Relaxed structures from a DFT study of an N vacancy near the interface of Al2O3 on GaN(0001)

They can include metastable forms and reference structures, such as a clean host or a free molecule. Learned potentials proposed many of the starting structures, and made any amorphous part.

A reaction's end (Al52Ga75H6N74O79, charge +1), relaxed in r2SCAN:
286
Lattice="11.4785 0 0 -0.4415 11.47 0 -0.3313 -0.3754 23.6772" pbc="T T T"
N 7.861 5.511 0.045
N 0.793 10.111 0.031
N 8.741 2.475 0.117
N 2.527 4.022 0.085
N 10.953 4.804 0.128
N 6.541 0.192 0.233
N 0.336 1.708 0.193
N 4.754 6.277 0.165
N 1.686 7.082 0.249
N 6.963 8.567 0.154
N 3.909 9.387 0.182
N 10.04 7.847 0.289
N 9.154 10.904 0.288
Ga 5.161 1.501 0.672
Ga 2.159 2.21 0.698
Ga 7.354 3.753 0.676
Ga 4.315 4.484 0.747
Ga 2.546 10.645 0.734
Ga 10.474 3.027 0.768
Ga 1.225 5.262 0.792
Ga 9.574 6.02 0.801
Ga 6.558 6.764 0.772
Ga 3.494 7.594 0.795
Ga 0.335 8.382 0.81
Ga 5.673 9.847 0.819
Ga 10.965 11.357 0.792
Ga 8.302 0.749 0.851
Ga 8.683 9.099 0.884
N 5.188 1.462 2.669
N 2.111 2.221 2.676
N 10.504 2.995 2.729
N 7.397 3.746 2.686
N 4.311 4.508 2.717
N 1.233 5.293 2.746
N 6.537 6.801 2.738
N 3.462 7.591 2.731
N 0.344 8.367 2.744
N 2.543 10.645 2.703
N 10.952 11.401 2.738
N 8.292 0.712 2.782
N 9.616 6.031 2.759
N 8.725 9.107 2.81
N 5.659 9.877 2.759
Ga 3.435 0.956 3.337
Ga 5.642 3.233 3.337
Ga 2.555 3.993 3.337
Ga 4.769 6.29 3.35
Ga 1.688 7.104 3.317
Ga 6.512 0.205 3.364
Ga 0.352 1.717 3.358
Ga 8.728 2.502 3.372
Ga 10.944 4.769 3.373
Ga 7.846 5.514 3.366
Ga 10.06 7.821 3.382
Ga 6.959 8.585 3.401
Ga 3.879 9.386 3.353
Ga 0.796 10.142 3.387
Ga 9.181 10.9 3.394
N 1.692 7.143 5.247
N 6.521 0.201 5.317
N 3.422 0.96 5.303
N 0.344 1.71 5.324
N 8.745 2.486 5.335
N 5.637 3.243 5.309
N 2.534 4.007 5.325
N 7.865 5.524 5.329
N 4.763 6.297 5.314
N 10.068 7.811 5.342
N 6.969 8.594 5.349
N 3.88 9.39 5.308
N 0.784 10.138 5.335
N 9.185 10.888 5.348
N 10.973 4.769 5.364
Ga 1.266 5.368 5.8
Ga 5.186 1.458 5.949
Ga 4.307 4.513 5.933
Ga 6.538 6.801 5.949
Ga 3.457 7.605 5.916
Ga 11.386 -0.069 5.99
Ga 8.291 0.69 5.959
Ga 2.096 2.212 5.972
Ga 10.511 2.972 5.988
Ga 7.406 3.745 5.958
Ga 9.627 6.029 5.979
Ga 0.344 8.358 5.952
Ga 8.748 9.096 5.972
Ga 5.645 9.887 5.952
Ga 2.548 10.647 5.962
H 1.465 5.883 7.428
N 8.28 0.642 7.914
N 5.166 1.448 7.901
N 2.082 2.147 7.938
N 7.397 3.734 7.914
N 4.237 4.508 7.892
N 9.66 5.979 7.943
N 6.544 6.796 7.899
N 3.473 7.604 7.874
N 0.334 8.337 7.916
N 8.768 9.063 7.925
N 5.643 9.881 7.901
N 2.532 10.614 7.916
N -0.088 -0.105 7.95
N 10.473 2.893 7.951
Ga 5.62 3.228 8.517
Ga 4.765 6.294 8.497
Ga 1.728 7.2 8.53
Ga 6.977 8.607 8.519
Ga 3.888 9.383 8.54
Ga 6.506 0.194 8.56
Ga 3.429 0.894 8.594
Ga 8.693 2.408 8.559
H 0.992 4.503 8.621
Ga 7.84 5.518 8.575
Ga 10.071 7.772 8.598
Ga 0.784 10.1 8.616
Ga 9.184 10.857 8.582
Ga 0.327 1.641 8.655
Ga 2.613 3.817 8.668
Ga 10.766 4.615 8.724
N 5.626 3.242 10.438
N 4.775 6.301 10.415
N 6.98 8.656 10.448
N 6.476 0.233 10.504
N 3.393 0.902 10.547
N 8.727 2.425 10.496
N 7.803 5.522 10.533
N 1.682 6.978 10.48
N 10.059 7.73 10.545
N 3.843 9.353 10.477
N 9.21 10.868 10.527
N 0.34 1.615 10.649
N 2.618 3.937 10.585
N 0.798 9.993 10.576
N 10.825 4.71 10.654
Ga 1.205 5.176 11.015
Ga 7.388 3.703 11.066
Ga 4.394 4.546 11.111
Ga 6.501 6.864 11.082
Ga 3.483 7.563 11.079
Ga 8.764 9.095 11.1
Ga 5.622 9.909 11.074
Ga 8.265 0.639 11.195
Ga 5.144 1.505 11.178
Ga 10.452 2.873 11.211
Ga 0.328 8.209 11.244
Ga 2.533 10.587 11.22
Ga 2.119 2.165 11.263
Ga 9.505 6.017 11.326
Ga -0.521 11.241 11.311
H 8.296 0.565 12.726
O 1.114 5.024 12.847
O 6.562 7.398 12.838
O 4.79 1.929 12.945
O 7.313 3.359 12.883
O 4.787 4.781 12.938
O 3.85 7.497 12.883
O 9.068 8.95 12.924
O 5.306 10.003 12.881
O 1.818 2.436 13.081
O 10.386 2.982 13.124
O 0.233 7.834 13.139
O -0.259 10.696 13.1
O 2.539 10.835 13.092
O 9.003 6.132 13.16
Al 8.117 7.678 13.68
Al 5.599 3.297 13.763
Al 0.499 3.596 13.823
Al 5.271 8.394 13.818
Al 8.707 2.905 13.922
Al 4.022 6.067 13.93
Al 0.842 6.375 13.95
Al 4.145 10.917 13.955
Al 10.557 9.192 14.086
Al 1.12 11.13 14.314
Al 2.828 2.394 14.563
O 8.647 1.325 14.76
O -0.29 5.229 14.83
O 2.426 6.194 14.775
Al 9.332 5.746 14.938
O 6.954 8.634 14.86
O 5.536 0.477 15.022
O 4.116 3.588 15.003
O 4.23 9.432 14.979
O 5.072 6.877 15.062
O 9.656 7.633 15.107
O 3.051 0.728 15.219
O 0.417 0.776 15.192
O 6.66 2.98 15.232
O 8.973 4.027 15.206
O 0.7 9.608 15.229
O 9.431 10.247 15.219
Al 10.14 0.502 15.38
O 1.352 3.148 15.386
Al 7.024 1.173 15.608
O 7.518 5.953 15.655
Al 7.95 9.65 15.955
Al 6.492 7.329 16.136
Al 7.453 4.232 16.304
Al 4.503 0.845 16.514
Al 2.415 6.501 16.522
Al -0.165 5.072 16.642
O 7.251 11.103 16.578
Al 0.612 1.976 16.654
Al 4.335 3.968 16.734
Al 4.062 9.169 16.672
O 10.315 1.448 16.85
O 0.735 6.511 16.898
O 2.581 8.225 16.856
Al 0.968 9.104 16.896
O 9.723 5.837 16.96
Al 9.618 7.623 17.035
O 7.963 8.276 17.085
O 6.143 1.453 17.219
O 3.803 2.372 17.282
O 5.913 4.535 17.371
O 3.222 5.22 17.422
O 5.32 8.065 17.356
O 10.759 8.921 17.442
O -0.027 3.562 17.52
O 3.975 10.762 17.471
O 8.495 3.834 17.786
Al 9.557 2.476 18.037
Al 7.143 0.385 18.097
O 1.504 1.405 18.128
O 1.55 9.868 18.477
Al 9.053 5.374 18.706
O 8.488 1.208 18.773
Al 3.288 2.331 18.973
O 9.691 7.233 19.005
Al 5.066 7.691 19.073
Al 10.263 9.324 19.125
Al 1.526 -0.01 19.214
Al 5.885 4.65 19.202
O 5.901 10.812 19.265
O -0.636 11.036 19.32
Al 0.303 3.483 19.398
O 2.126 3.689 19.357
Al 2.921 5.332 19.381
O 4.641 6.024 19.429
O 3.742 8.827 19.436
O 8.673 10.138 19.359
Al 4.088 10.669 19.37
O 10.559 2.21 19.515
O 10.7 4.973 19.458
O 1.668 6.655 19.46
O 3.39 0.618 19.607
Al 9.856 0.518 19.689
O 4.8 3.283 19.669
O 7.526 5.223 19.71
Al 1.937 8.459 19.653
Al -0.2 6.681 19.821
O 6.495 8.107 19.942
Al 7.106 9.702 19.874
O 0.107 8.517 20.082
O 1.577 -0.264 21.142
O 0.531 3.637 21.322
O 3.038 5.152 21.308
O 3.976 10.64 21.33
O 9.318 0.644 21.422
O 6.726 2.095 21.35
O 5.801 4.78 21.534
O 2.033 8.664 21.475
O 3.402 2.302 21.559
Al 5.235 2.951 21.552
O 8.957 3.871 21.586
Al 7.597 5.143 21.649
O 10.781 6.334 21.563
O 7.235 9.771 21.644
Al 3.163 0.474 21.677
O 8.015 6.931 21.729
O 4.827 7.655 21.747
O 10.019 9.277 21.742
Al 0.47 9.608 21.761
Al 8.343 2.146 21.901
Al 2.231 3.657 21.869
Al 10.602 4.535 21.918
Al 6.627 8.081 21.89
Al 4.477 5.908 21.978
Al 3.662 9.019 22.003
Al 9.621 7.54 22.139
Al 8.758 10.491 22.146
H -0.018 1.314 22.849
H 6.246 -0.209 22.889
H 1.351 6.729 22.905
N 3.093 0.53 23.655
N 5.261 2.88 23.656

A reaction's end (Al52Ga75H6N74O79, charge +1), relaxed in r2SCAN:
286
Lattice="11.4785 0 0 -0.4415 11.47 0 -0.3313 -0.3754 23.6772" pbc="T T T"
N 7.857 5.499 0.034
N 0.795 10.098 0.024
N 8.737 2.457 0.1
N 2.528 4.007 0.081
N 10.952 4.791 0.122
N 4.756 6.267 0.146
N 6.963 8.556 0.15
N 6.542 0.175 0.229
N 0.333 1.686 0.166
N 3.911 9.373 0.177
N 1.686 7.066 0.25
N 10.038 7.838 0.278
N 9.154 10.891 0.282
Ga 5.163 1.484 0.663
Ga 2.158 2.18 0.663
Ga 10.473 3.004 0.74
Ga 7.359 3.738 0.664
Ga 4.329 4.472 0.718
Ga 2.548 10.627 0.73
Ga 8.301 0.735 0.845
Ga 1.224 5.245 0.784
Ga 9.568 6.013 0.78
Ga 6.556 6.753 0.763
Ga 3.498 7.58 0.783
Ga 0.332 8.371 0.798
Ga 5.673 9.832 0.819
Ga 10.965 11.34 0.786
Ga 8.681 9.088 0.878
N 2.111 2.173 2.634
N 5.189 1.443 2.661
N 10.502 2.962 2.699
N 7.407 3.731 2.674
N 4.336 4.493 2.683
N 9.602 6.028 2.736
N 6.53 6.789 2.731
N 3.461 7.573 2.724
N 0.338 8.356 2.732
N 2.543 10.617 2.702
N 10.952 11.38 2.733
N 8.291 0.695 2.776
N 1.234 5.267 2.761
N 8.722 9.094 2.805
N 5.654 9.86 2.76
Ga 3.44 0.927 3.33
Ga 0.355 1.696 3.345
Ga 5.655 3.212 3.323
Ga 2.594 3.93 3.252
Ga 10.901 4.74 3.313
Ga 4.766 6.274 3.347
Ga 1.686 7.111 3.291
Ga 6.513 0.187 3.364
Ga 8.73 2.482 3.368
Ga 7.837 5.502 3.357
Ga 10.056 7.811 3.378
Ga 6.957 8.57 3.402
Ga 3.879 9.363 3.362
Ga 0.794 10.125 3.391
Ga 9.179 10.886 3.393
N 2.578 3.927 5.216
N 1.664 7.103 5.243
N 6.525 0.181 5.318
N 3.429 0.93 5.298
N 0.351 1.695 5.311
N 8.758 2.476 5.33
N 5.654 3.22 5.293
N 10.937 4.747 5.31
N 7.86 5.518 5.316
N 4.749 6.282 5.313
N 10.065 7.807 5.333
N 6.966 8.582 5.348
N 3.869 9.354 5.322
N 0.784 10.108 5.342
N 9.187 10.88 5.344
Ga 1.258 5.265 5.452
Ga 5.193 1.442 5.947
Ga 4.324 4.481 5.915
Ga 3.429 7.574 5.945
Ga 11.389 -0.084 5.99
Ga 8.296 0.684 5.964
Ga 2.107 2.188 5.957
Ga 10.524 2.96 5.994
Ga 7.418 3.737 5.953
Ga 9.618 6.033 5.978
Ga 6.531 6.79 5.953
Ga 0.338 8.327 5.974
Ga 8.744 9.092 5.973
Ga 5.639 9.868 5.959
Ga 2.546 10.626 5.97
H 2.509 5.615 6.87
H 1.909 5.455 7.351
N -0.074 -0.093 7.949
N 8.302 0.679 7.917
N 5.176 1.447 7.896
N 2.092 2.204 7.931
N 7.416 3.741 7.903
N 4.277 4.492 7.882
N 9.643 6.008 7.926
N 6.536 6.8 7.899
N 3.378 7.55 7.915
N 0.343 8.302 7.938
N 8.764 9.086 7.924
N 5.625 9.872 7.907
N 2.529 10.625 7.923
N 10.55 2.988 7.952
Ga 8.755 2.468 8.55
Ga 5.646 3.225 8.514
Ga 4.759 6.292 8.503
Ga 6.975 8.609 8.52
Ga 3.859 9.359 8.55
Ga 6.519 0.2 8.558
Ga 3.434 0.916 8.592
Ga 0.341 1.67 8.646
Ga 11.02 4.792 8.63
Ga 7.861 5.521 8.568
Ga 10.056 7.784 8.6
Ga 0.787 10.093 8.623
Ga 9.191 10.878 8.583
Ga 2.614 3.884 8.673
Ga 1.638 7.115 8.706
N 5.639 3.256 10.434
N 4.781 6.32 10.422
N 6.99 8.666 10.448
N 6.491 0.249 10.501
N 3.402 0.924 10.543
N 8.748 2.452 10.483
N 7.82 5.535 10.526
N 3.856 9.373 10.486
N 9.219 10.885 10.527
N 0.351 1.636 10.639
N 2.616 3.963 10.583
N 10.872 4.744 10.608
N 1.701 7.041 10.64
N 10.073 7.754 10.552
N 0.802 10.017 10.583
Ga 1.219 5.212 11.043
Ga 7.403 3.719 11.06
Ga 4.407 4.561 11.108
Ga 6.519 6.871 11.08
Ga 3.51 7.593 11.123
Ga 8.771 9.112 11.104
Ga 5.639 9.924 11.069
Ga 8.283 0.669 11.182
Ga 5.156 1.521 11.175
Ga 10.476 2.925 11.168
Ga 2.541 10.608 11.22
Ga 2.124 2.184 11.259
Ga 9.533 6.022 11.302
Ga 0.322 8.254 11.305
Ga -0.514 11.27 11.31
H 8.313 0.609 12.715
O 6.59 7.395 12.839
O 4.797 1.949 12.937
O 7.322 3.37 12.88
O 4.796 4.792 12.935
O 1.122 5.027 12.871
O 3.889 7.508 12.913
O 9.08 8.967 12.93
O 5.337 9.997 12.881
O 1.825 2.443 13.08
O 10.394 2.999 13.099
O 9.03 6.136 13.149
O -0.244 10.709 13.098
O 2.56 10.844 13.097
O 0.223 7.857 13.192
Al 8.145 7.681 13.678
Al 5.607 3.311 13.756
Al 0.498 3.597 13.819
Al 5.305 8.386 13.823
Al 8.724 2.906 13.901
Al 4.033 6.067 13.946
Al 4.17 10.894 13.944
Al 0.843 6.382 13.966
Al 10.568 9.209 14.095
Al 1.132 11.155 14.317
Al 2.828 2.414 14.567
O 8.648 1.332 14.756
O -0.294 5.234 14.838
O 2.433 6.206 14.783
Al 9.336 5.74 14.93
O 6.968 8.627 14.863
O 5.528 0.481 15.012
O 4.113 3.612 14.999
O 4.254 9.425 14.98
O 5.092 6.863 15.077
O 9.649 7.631 15.112
O 0.409 0.798 15.178
O 3.034 0.75 15.231
O 6.65 2.984 15.233
O 8.977 4.019 15.198
O 0.711 9.642 15.241
O 9.44 10.251 15.228
Al 10.137 0.508 15.379
O 1.349 3.161 15.389
Al 7.019 1.177 15.598
O 7.532 5.948 15.661
Al 7.957 9.648 15.957
Al 6.506 7.324 16.142
Al 7.46 4.227 16.3
Al 4.496 0.845 16.505
Al 2.418 6.5 16.53
Al -0.163 5.063 16.642
O 7.248 11.103 16.567
Al 0.612 1.976 16.65
Al 4.345 3.973 16.732
Al 4.069 9.163 16.67
O 10.318 1.437 16.857
O 0.742 6.493 16.912
O 2.582 8.226 16.858
Al 0.978 9.122 16.899
O 9.728 5.831 16.971
Al 9.623 7.617 17.031
O 7.97 8.277 17.094
O 6.139 1.449 17.212
O 3.805 2.377 17.273
O 5.92 4.535 17.373
O 3.231 5.221 17.429
O 5.327 8.061 17.358
O 10.771 8.909 17.442
O -0.031 3.554 17.524
O 3.973 10.76 17.463
O 8.498 3.826 17.783
Al 9.557 2.468 18.038
Al 7.14 0.381 18.087
O 1.508 1.404 18.127
O 1.558 9.87 18.482
Al 9.056 5.367 18.704
O 8.486 1.2 18.77
Al 3.282 2.325 18.959
O 9.698 7.232 19.012
Al 5.07 7.684 19.072
Al 10.265 9.31 19.122
Al 1.526 -0.012 19.215
Al 5.888 4.643 19.202
O 5.902 10.803 19.255
O -0.634 11.027 19.314
Al 0.302 3.472 19.397
O 2.124 3.683 19.356
Al 2.923 5.325 19.377
O 4.644 6.019 19.44
O 3.746 8.82 19.432
O 8.676 10.131 19.356
Al 4.088 10.663 19.36
O 10.558 2.2 19.516
O 10.699 4.964 19.469
O 1.673 6.65 19.462
O 3.393 0.615 19.604
Al 9.856 0.505 19.68
O 4.795 3.278 19.663
O 7.53 5.217 19.707
Al 1.943 8.454 19.651
Al -0.193 6.674 19.819
O 6.502 8.099 19.938
Al 7.108 9.695 19.865
O 0.115 8.513 20.082
O 1.578 -0.269 21.138
O 6.727 2.083 21.33
O 0.532 3.623 21.321
O 3.036 5.143 21.305
O 3.983 10.632 21.322
O 9.32 0.632 21.415
Al 5.236 2.938 21.539
O 5.804 4.767 21.524
O 2.039 8.659 21.472
O 3.403 2.293 21.558
O 8.957 3.861 21.582
Al 7.598 5.133 21.641
O 10.789 6.328 21.564
O 7.235 9.764 21.638
Al 3.169 0.464 21.665
O 8.017 6.921 21.725
O 4.831 7.65 21.74
O 10.021 9.27 21.735
Al 0.474 9.6 21.753
Al 8.342 2.133 21.885
Al 2.232 3.647 21.86
Al 10.603 4.527 21.905
Al 6.631 8.074 21.884
Al 4.48 5.902 21.956
Al 3.668 9.013 21.997
Al 9.623 7.533 22.128
Al 8.759 10.482 22.139
H -0.028 1.281 22.822
H 6.247 -0.231 22.884
H 1.348 6.707 22.906
N 3.1 0.508 23.641
N 5.268 2.861 23.64

A reaction's end (Al52Ga75H6N74O79, charge +1), relaxed in r2SCAN:
286
Lattice="11.4785 0 0 -0.4415 11.47 0 -0.3313 -0.3754 23.6772" pbc="T T T"
N 7.866 5.494 0.041
N 0.8 10.082 0.04
N 8.746 2.453 0.111
N 2.533 3.999 0.068
N 10.957 4.782 0.125
N 6.548 0.165 0.232
N 0.337 1.68 0.179
N 4.757 6.263 0.163
N 6.969 8.55 0.154
N 3.912 9.358 0.186
N 1.689 7.058 0.252
N 10.048 7.829 0.298
N 9.16 10.887 0.286
Ga 5.168 1.476 0.659
Ga 2.163 2.179 0.669
Ga 7.363 3.733 0.668
Ga 4.329 4.462 0.722
Ga 2.552 10.618 0.737
Ga 8.306 0.729 0.85
Ga 10.481 3.003 0.761
Ga 1.232 5.236 0.785
Ga 9.58 6 0.8
Ga 6.562 6.747 0.768
Ga 3.489 7.567 0.809
Ga 0.346 8.352 0.83
Ga 5.674 9.822 0.824
Ga 10.971 11.331 0.793
Ga 8.688 9.082 0.884
N 2.119 2.171 2.64
N 5.196 1.432 2.655
N 10.513 2.967 2.72
N 7.414 3.723 2.674
N 4.339 4.483 2.684
N 1.243 5.249 2.741
N 6.539 6.782 2.733
N 2.547 10.605 2.706
N 10.959 11.368 2.74
N 8.296 0.69 2.781
N 9.62 6.01 2.759
N 3.443 7.553 2.753
N 0.358 8.322 2.772
N 8.728 9.087 2.811
N 5.652 9.848 2.765
Ga 3.445 0.918 3.322
Ga 0.362 1.69 3.345
Ga 5.66 3.202 3.314
Ga 2.588 3.938 3.276
Ga 4.771 6.264 3.344
Ga 6.516 0.177 3.362
Ga 8.739 2.48 3.371
Ga 10.948 4.743 3.366
Ga 7.846 5.493 3.358
Ga 1.681 7.04 3.37
Ga 10.061 7.8 3.389
Ga 6.961 8.563 3.403
Ga 3.876 9.345 3.369
Ga 0.801 10.107 3.397
Ga 9.184 10.88 3.395
N 2.614 3.909 5.216
N 6.528 0.169 5.317
N 3.441 0.905 5.288
N 0.352 1.692 5.314
N 8.763 2.47 5.338
N 5.674 3.204 5.281
N 7.856 5.513 5.317
N 4.757 6.28 5.308
N 1.66 7.016 5.349
N 10.06 7.805 5.346
N 6.966 8.581 5.349
N 3.865 9.33 5.331
N 0.783 10.094 5.346
N 9.187 10.878 5.347
N 10.969 4.752 5.356
Ga 1.309 5.182 5.791
Ga 5.197 1.434 5.936
Ga 2.123 2.164 5.934
Ga 4.351 4.477 5.887
Ga 6.529 6.792 5.946
Ga 11.389 -0.086 5.986
Ga 8.294 0.68 5.961
Ga 10.527 2.969 5.988
Ga 7.422 3.732 5.951
Ga 9.613 6.027 5.968
Ga 3.424 7.546 5.955
Ga 0.336 8.313 5.985
Ga 8.74 9.093 5.976
Ga 5.633 9.861 5.956
Ga 2.546 10.61 5.967
H 1.72 4.817 7.41
N 4.365 4.497 7.842
N -0.099 -0.058 7.946
N 8.289 0.686 7.919
N 5.174 1.445 7.887
N 2.103 2.155 7.906
N 7.424 3.745 7.908
N 9.534 6.063 7.922
N 6.494 6.83 7.894
N 3.346 7.533 7.918
N 0.295 8.369 7.942
N 8.736 9.111 7.929
N 5.607 9.879 7.907
N 2.519 10.613 7.92
N 10.549 3.028 7.964
Ga 5.663 3.212 8.508
Ga 2.686 3.871 8.484
Ga 4.736 6.298 8.497
Ga 6.955 8.626 8.526
Ga 3.847 9.356 8.547
Ga 6.505 0.201 8.561
Ga 3.436 0.899 8.578
Ga 0.342 1.694 8.637
Ga 8.739 2.459 8.555
Ga 7.777 5.548 8.569
H 0.634 5.791 8.599
Ga 10.023 7.821 8.606
Ga 0.761 10.136 8.618
Ga 9.178 10.894 8.59
Ga 10.709 4.801 8.718
Ga 1.608 7.227 8.706
N 5.605 3.261 10.434
N 2.551 4.014 10.417
N 4.753 6.338 10.415
N 6.463 0.265 10.509
N 3.381 0.939 10.529
N 8.722 2.461 10.488
N 7.782 5.549 10.532
N 6.965 8.681 10.457
N 3.835 9.388 10.481
N 9.197 10.899 10.536
N 0.32 1.648 10.623
N 10.813 4.749 10.645
N 1.681 7.075 10.637
N 10.046 7.765 10.558
N 0.777 10.038 10.579
Ga 1.183 5.244 11.009
Ga 7.371 3.73 11.059
Ga 4.354 4.576 11.06
Ga 6.483 6.888 11.089
Ga 3.486 7.614 11.125
Ga 8.745 9.126 11.115
Ga 5.611 9.941 11.08
Ga 8.255 0.677 11.191
Ga 5.119 1.532 11.186
Ga 2.095 2.227 11.169
Ga 10.447 2.916 11.194
Ga 2.517 10.622 11.212
Ga 9.487 6.05 11.33
Ga 0.298 8.275 11.308
Ga -0.533 11.282 11.316
H 8.286 0.62 12.723
O 1.116 5.039 12.835
O 6.569 7.409 12.848
O 7.305 3.369 12.875
O 4.76 4.794 12.897
O 3.883 7.531 12.911
O 9.059 8.971 12.938
O 5.305 10.028 12.888
O 4.726 1.975 12.962
O 1.845 2.476 12.995
O 10.397 2.996 13.112
O -0.263 10.704 13.102
O 2.534 10.824 13.083
O 9.007 6.144 13.164
O 0.201 7.852 13.183
Al 8.123 7.688 13.693
Al 5.603 3.329 13.755
Al 0.53 3.594 13.797
Al 5.286 8.418 13.829
Al 8.714 2.915 13.911
Al 4.039 6.079 13.923
Al 0.846 6.385 13.951
Al 4.13 10.93 13.97
Al 10.552 9.202 14.106
Al 1.125 11.115 14.318
Al 2.904 2.384 14.448
O 8.663 1.336 14.756
O -0.273 5.237 14.838
O 2.439 6.199 14.757
Al 9.344 5.753 14.943
O 6.955 8.643 14.869
O 5.557 0.493 15.008
O 4.139 3.614 14.987
O 4.246 9.448 14.99
O 5.08 6.872 15.077
O 9.633 7.645 15.116
O 3.094 0.721 15.17
O 0.444 0.771 15.197
O 6.669 2.988 15.22
O 8.97 4.04 15.192
O 0.7 9.597 15.234
O 9.44 10.268 15.234
O 1.416 3.12 15.317
Al 10.164 0.524 15.38
Al 7.04 1.184 15.6
O 7.528 5.965 15.674
Al 7.958 9.66 15.958
Al 6.496 7.337 16.146
Al 7.453 4.239 16.295
Al 4.52 0.858 16.502
Al 2.449 6.522 16.497
Al 0.664 2.015 16.629
Al -0.126 5.133 16.648
O 7.253 11.11 16.573
Al 4.328 3.974 16.721
Al 4.083 9.188 16.682
O 10.346 1.526 16.817
O 0.747 6.62 16.832
O 2.621 8.232 16.852
Al 0.963 9.025 16.886
O 9.745 5.845 16.962
Al 9.6 7.629 17.046
O 7.956 8.293 17.099
O 6.159 1.467 17.213
O 3.811 2.374 17.27
O 5.909 4.532 17.364
O 3.204 5.22 17.41
O 5.332 8.074 17.364
O 10.744 8.921 17.443
O 0.103 3.624 17.494
O 3.993 10.781 17.474
O 8.504 3.839 17.773
Al 9.526 2.46 18.03
Al 7.135 0.378 18.091
O 1.527 1.409 18.121
O 1.545 9.84 18.463
Al 9.06 5.372 18.705
O 8.495 1.186 18.761
Al 3.292 2.317 18.961
O 9.685 7.223 19.011
Al 5.072 7.685 19.076
Al 10.277 9.332 19.123
Al 1.542 -0.025 19.191
Al 5.888 4.638 19.195
O 5.911 10.802 19.266
O -0.624 11.045 19.302
Al 0.321 3.486 19.37
O 2.149 3.68 19.376
O 10.709 4.971 19.444
Al 2.922 5.331 19.377
O 4.643 6.015 19.417
O 1.659 6.648 19.441
O 3.746 8.821 19.433
O 8.689 10.136 19.375
Al 4.099 10.66 19.375
O 10.563 2.222 19.476
O 3.395 0.602 19.605
Al 1.94 8.452 19.65
Al 9.871 0.519 19.686
O 4.812 3.265 19.664
O 7.53 5.211 19.706
Al -0.206 6.677 19.828
O 6.504 8.098 19.942
Al 7.119 9.691 19.872
O 0.108 8.51 20.085
O 1.583 -0.289 21.135
O 6.739 2.079 21.335
O 0.532 3.624 21.307
O 3.039 5.152 21.304
O 3.984 10.622 21.33
O 9.338 0.639 21.418
Al 5.244 2.932 21.541
O 5.804 4.767 21.53
O 2.04 8.642 21.473
O 3.411 2.284 21.555
O 8.962 3.858 21.58
Al 7.601 5.131 21.645
O 10.783 6.318 21.566
O 7.243 9.762 21.644
Al 3.166 0.455 21.669
O 8.022 6.919 21.731
O 4.835 7.642 21.741
Al 2.237 3.644 21.844
O 10.028 9.264 21.751
Al 0.478 9.588 21.767
Al 8.35 2.134 21.899
Al 10.608 4.517 21.916
Al 6.635 8.071 21.889
Al 4.481 5.897 21.977
Al 3.667 9.001 22.006
Al 9.628 7.527 22.148
Al 8.768 10.482 22.142
H -0.03 1.28 22.835
H 6.257 -0.245 22.888
H 1.355 6.713 22.909
N 3.101 0.499 23.643
N 5.274 2.855 23.641
